Relaxed structures: Fm-3m TbTe(100) on Fm-3m TiC(100)

1 cell of TbTe(100) on 2 of TiC(100), with [01-1] along [001]; the film is strained by −0.4% and −0.4% in the plane and +0.3% along its normal. The learned potential PET-MAD placed the film on the substrate, for up to three pairs of terminations. DFT then relaxed up to 6 Å on each side of the interface, with the rest of the substrate held and the rest of the film rigid, and the same atoms of each slab alone.

The interface (12 C, 4 Tb, 4 Te and 12 Ti atoms), relaxed in r2SCAN+rVV10:
32
Lattice="3.0589 3.0589 0 -3.0589 3.0589 0 0 0 38.4" pbc="T T F"
C -0.001 3.059 7.201
C 3.058 3.059 7.201
Ti 1.528 1.53 7.302
Ti 1.528 4.589 7.302
Ti -0.001 0.002 9.391
C 1.528 1.529 9.375
Ti -0.001 3.061 9.391
C 1.528 4.588 9.375
Ti -1.53 1.532 11.536
Ti 1.528 1.532 11.536
C 0 3.058 11.528
C 3.058 3.058 11.528
Ti -0.001 0.001 13.682
C -1.53 1.531 13.694
C 1.529 1.531 13.72
Ti -0.001 3.06 13.682
Ti -1.531 1.531 15.838
Ti 1.528 1.531 15.794
C -0.001 0.001 15.886
C -0.001 3.06 15.886
Ti -0.001 0.002 17.936
Ti -0.001 3.06 17.936
C -1.531 1.531 17.965
C 1.528 1.531 18.302
Tb 1.528 1.535 20.697
Te -1.531 1.536 21.303
Te 1.526 1.543 24.263
Tb -1.533 1.543 24.35
Te -1.534 1.542 27.314
Tb 1.526 1.541 27.812
Tb -1.538 1.548 30.259
Te 1.521 1.548 30.917

The strained slab of Fm-3m TbTe(100) alone (4 Tb and 4 Te atoms), relaxed in r2SCAN+rVV10:
8
Lattice="3.0589 3.0589 0 -3.0589 3.0589 0 0 0 23.04" pbc="T T F"
Te -1.529 1.542 6.511
Tb 1.529 1.543 7.241
Tb -1.527 1.54 9.631
Te 1.532 1.54 10.245
Te -1.527 1.541 12.907
Tb 1.532 1.539 13.405
Tb -1.532 1.547 15.853
Te 1.527 1.546 16.511
